Relaxed surfaces of As2Sb8Al5In3Ga2 (P1)

Miller indices refer to the conventional cell with roughly a = 9.8 Å, b = 6.2 Å, c = 9.8 Å, alpha = 90.0°, beta = 90.0°, gamma = 90.0°. A slab's termination, or an adsorbate's site, needn't be the most stable one. Unless it was free, the lattice is the bulk crystal's, which may come from another functional.

A (20-1) slab (15 Al, 6 As, 6 Ga, 9 In and 24 Sb atoms), relaxed in r2SCAN with the first 20 atoms held:
60
Lattice="6.185 0 0 0.0186 21.7867 0 0 0 25.5011" pbc="T T F"
Sb 3.089 15.315 11.543
Sb 3.186 10.812 11.626
In 1.455 13.038 11.555
Ga 1.562 17.47 11.614
In 1.441 0.009 11.713
Sb 3.149 2.261 11.664
Al 1.641 4.467 11.7
Al 1.655 8.62 11.675
Sb 3.178 19.566 11.658
As 3.01 6.541 11.754
Al 4.531 6.502 13.729
Sb 6.105 8.666 13.72
As 6.014 0.005 13.825
Al 4.722 2.119 13.816
Sb 0.005 4.37 13.814
Ga 4.644 10.877 13.843
Al 4.749 19.677 13.832
In 4.557 15.3 13.947
Sb 0.14 17.513 13.854
Sb 0.012 13.018 13.958
Sb 3.291 6.63 6.878
Sb 3.387 1.992 6.992
Sb 3.319 15.406 7.03
Sb 3.339 10.886 7.061
As 3.213 19.601 7.264
In 1.954 4.302 7.654
Ga 2.027 8.728 7.764
In 1.866 13.145 7.84
Al 2.071 21.655 7.847
Al 2.074 17.569 7.883
Al 4.532 19.581 9.338
Ga 4.573 2.15 9.39
Al 4.686 10.996 9.386
Al 4.658 15.22 9.353
Sb 6.098 21.745 9.361
In 4.492 6.595 9.479
Sb 0.083 8.819 9.512
As 5.978 13.112 9.46
Sb 6.16 17.445 9.461
Sb 6.144 4.301 9.598
Sb 3.016 2.234 15.896
Sb 3.133 6.501 16.001
Sb 3.097 10.966 16.019
Sb 3.136 19.496 15.967
In 1.381 21.727 16.047
Ga 1.486 4.412 16.069
In 1.402 8.718 16.136
As 2.968 15.226 16.106
Al 1.603 17.301 16.111
Al 1.57 13.162 16.153
Al 4.95 15.176 17.532
Al 5.159 6.688 17.695
Al 5.139 10.794 17.668
Ga 5.09 19.552 17.706
In 5.039 2.238 17.833
As 0.016 8.752 18.418
Sb 0.118 13.062 18.408
Sb 0.122 17.307 18.35
Sb 0.337 4.548 18.484
Sb 0.157 21.655 18.634

A (20-1) slab (15 Al, 6 As, 6 Ga, 9 In and 24 Sb atoms), relaxed in r2SCAN with the first 20 atoms held:
60
Lattice="6.185 0 0 0.0186 21.7867 0 0 0 25.4932" pbc="T T F"
Sb 6.106 17.368 11.543
As 6.014 8.707 11.648
Al 4.723 10.82 11.639
Sb 6.191 13.071 11.637
Al 4.532 15.203 11.552
Sb 0.122 4.428 11.677
Al 4.731 6.592 11.655
Ga 4.645 19.578 11.666
In 4.539 2.215 11.77
Sb 6.197 21.719 11.781
Sb 3.073 10.932 13.739
Sb 3.169 6.429 13.822
In 1.439 8.655 13.751
Ga 1.545 13.086 13.81
Al 1.625 0.084 13.896
Al 1.638 4.237 13.871
Sb 3.161 15.182 13.854
In 1.443 17.413 13.909
Sb 3.151 19.664 13.86
As 2.993 2.157 13.95
Sb 0.067 8.673 6.896
Sb 0.207 4.299 7.031
As 6.162 0.007 7.059
Sb 0.252 13.013 7.092
Sb 0.296 17.542 7.05
Al 5.043 6.475 7.742
Al 5.117 2.08 7.772
Ga 5.089 10.851 7.786
Al 5.175 19.727 7.813
In 4.994 15.295 7.873
In 1.409 21.735 9.32
Sb 3.04 2.214 9.383
Ga 1.494 4.358 9.377
In 1.383 8.735 9.437
Al 1.578 13.187 9.438
Al 1.585 17.319 9.407
Sb 3.098 6.477 9.521
Sb 3.113 10.986 9.507
Sb 3.135 19.509 9.472
As 2.976 15.248 9.592
Sb 6.051 4.293 15.905
Al 4.477 2.109 15.994
Sb 0.058 13.15 16.02
As 5.982 17.407 16.02
Sb 6.153 21.75 15.987
Ga 4.562 6.495 16.114
Sb 6.138 8.63 16.14
Al 4.657 15.308 16.104
Al 4.653 19.509 16.096
In 4.509 10.921 16.18
Al 2.038 8.825 17.736
Al 2.073 12.928 17.693
In 1.855 17.337 17.65
Ga 1.995 21.781 17.655
In 1.931 4.374 17.787
Sb 3.36 2.063 18.445
As 3.095 10.882 18.445
Sb 3.361 15.105 18.448
Sb 3.281 19.624 18.411
Sb 3.371 6.667 18.507

A (102) slab (15 Al, 6 As, 6 Ga, 9 In and 24 Sb atoms), relaxed in r2SCAN with the first 20 atoms held:
60
Lattice="6.185 0 0 -0.0328 21.8653 0 0 0 25.4244" pbc="T T F"
Al 1.625 6.613 11.527
Sb 0.105 13.14 11.548
Sb -0.011 8.727 11.619
Ga 1.527 10.9 11.597
In 1.408 19.746 11.628
As 5.981 21.857 11.625
In 1.438 2.095 11.671
Sb -0.006 4.498 11.685
Al 1.621 15.334 11.732
Sb 6.071 17.379 11.679
Al 4.73 0.005 13.74
Sb 3.132 6.584 13.734
Ga 4.626 4.39 13.826
Sb 3.055 10.835 13.752
In 4.522 13.24 13.76
As 2.976 15.42 13.811
Al 4.498 17.395 13.844
Sb 3.169 2.173 13.897
Al 4.705 8.736 13.87
Sb 3.127 19.697 13.858
Sb 0.022 4.406 6.933
Sb 5.888 17.586 6.997
Sb 6.003 0.003 7.091
Sb 5.869 8.567 7.058
As 5.832 13.104 7.119
Ga 1.126 2.166 7.768
In 0.97 10.95 7.78
In 1.015 15.236 7.763
Al 1.102 19.69 7.779
Al 1.192 6.57 7.892
In 4.625 4.504 9.316
Al 4.751 13.112 9.328
Sb 3.14 2.105 9.41
Al 4.574 8.639 9.412
Ga 4.68 17.46 9.385
Sb 3.163 19.661 9.403
As 3.038 6.661 9.482
Sb 3.179 10.93 9.5
Al 4.721 21.841 9.466
Sb 3.177 15.276 9.551
Sb 0.152 0.025 15.891
As 6.059 8.75 15.949
Al 1.64 15.378 15.945
Sb 0.008 17.511 15.936
Sb 6.137 4.284 16.017
Sb 0.026 13.245 16.028
Al 1.667 2.22 16.134
In 1.502 6.637 16.079
In 1.509 10.854 16.125
Ga 1.588 19.677 16.057
Al 4.279 8.722 17.601
In 4.144 0.109 17.66
Al 4.065 4.319 17.651
Ga 4.181 13.148 17.666
Al 4.185 17.503 17.651
As 2.847 2.317 18.29
Sb 2.862 15.323 18.338
Sb 2.993 6.592 18.514
Sb 3.068 10.901 18.518
Sb 2.791 19.615 18.457

A (-123) slab (25 Al, 10 As, 10 Ga, 15 In and 40 Sb atoms), relaxed in r2SCAN with the first 20 atoms held:
100
Lattice="15.1266 0 0 5.0086 17.8408 0 0 0 23.3342" pbc="T T F"
In 6.319 0.852 11.537
In 13.915 0.899 11.574
As 16.433 7.1 11.568
As 8.863 7.241 11.566
Sb 6.213 3.663 11.694
Sb 13.893 3.709 11.705
In 8.856 4.594 11.677
Al 16.414 4.609 11.675
Al 3.646 7.932 11.669
Al 11.22 7.974 11.718
Sb 3.833 10.601 11.651
Ga 6.289 11.589 11.686
Ga 13.796 11.624 11.683
Sb 13.812 14.286 11.69
Sb 8.662 17.751 11.722
Sb 16.261 17.795 11.675
Sb 11.332 10.656 11.751
Sb 6.301 14.241 11.797
Al 8.84 15.084 11.791
Al 16.361 15.13 11.782
Sb 6.189 14.254 6.924
Sb 13.604 3.601 7.031
Sb 8.534 7.421 7.042
As 11.311 10.92 7.008
Sb 11.247 0.076 7.113
Sb 5.998 3.503 7.089
Sb 16.273 7.498 7.101
As 3.764 10.728 7.059
Sb 13.639 14.375 7.094
Sb 3.636 0.055 7.158
In 8.444 4.709 7.71
In 16.056 4.769 7.711
In 11.057 8.429 7.749
Al 5.837 11.753 7.792
Al 13.381 11.829 7.843
Ga 8.391 15.369 7.827
Ga 15.922 15.426 7.844
Al 13.573 1.103 7.923
Al 3.512 8.448 7.851
Al 5.982 1.002 7.962
In 17.673 11.529 9.298
In 10.17 11.588 9.327
As 0.092 0.074 9.389
Al 10.015 0.774 9.403
Ga 5.036 4.418 9.413
Ga 12.673 4.404 9.414
In 5.121 15.24 9.384
Al 12.644 15.28 9.425
As 12.663 17.781 9.385
Al 2.46 0.821 9.454
Sb 10.192 3.448 9.475
Sb 5.065 7.099 9.528
Al 15.209 7.931 9.535
Al 7.621 7.972 9.515
Sb 7.506 10.649 9.509
Sb 15.009 10.608 9.533
Sb 17.58 14.328 9.536
Sb 2.554 3.505 9.594
Sb 12.658 7.07 9.608
Sb 10.111 14.39 9.552
Sb 4.937 7.075 13.842
In 15.175 7.926 13.818
In 7.628 7.994 13.839
Sb 15.065 10.755 13.845
As 10.127 14.234 13.768
As 17.683 14.346 13.753
Sb 12.672 17.712 13.837
Sb 2.528 3.548 13.854
Sb 12.477 7.039 13.89
Sb 7.594 10.815 13.852
Al 10.112 11.736 13.92
Al 12.496 15.032 13.943
Sb 5.063 17.769 13.912
Ga 10.148 0.829 13.951
Ga 2.545 0.87 13.961
Sb 10.13 3.491 13.973
Al 5.066 4.42 14.019
Al 12.657 4.376 14.03
In 17.723 11.679 13.977
Al 4.924 15.079 13.978
Al 13.553 1.302 15.468
Al 15.93 4.638 15.506
Al 8.376 4.691 15.521
Al 13.373 11.834 15.54
In 8.446 15.35 15.498
In 16.058 15.437 15.523
In 5.975 1.276 15.557
Ga 3.355 8.203 15.613
Ga 10.89 8.281 15.578
Al 5.853 11.78 15.58
As 13.794 3.637 16.085
As 6.195 3.818 16.118
Sb 11.262 0.282 16.329
Sb 11.057 10.828 16.285
Sb 5.96 14.299 16.337
Sb 13.572 14.34 16.316
Sb 3.528 0.192 16.361
Sb 16.195 7.131 16.371
Sb 8.647 7.176 16.38
Sb 3.626 10.694 16.469
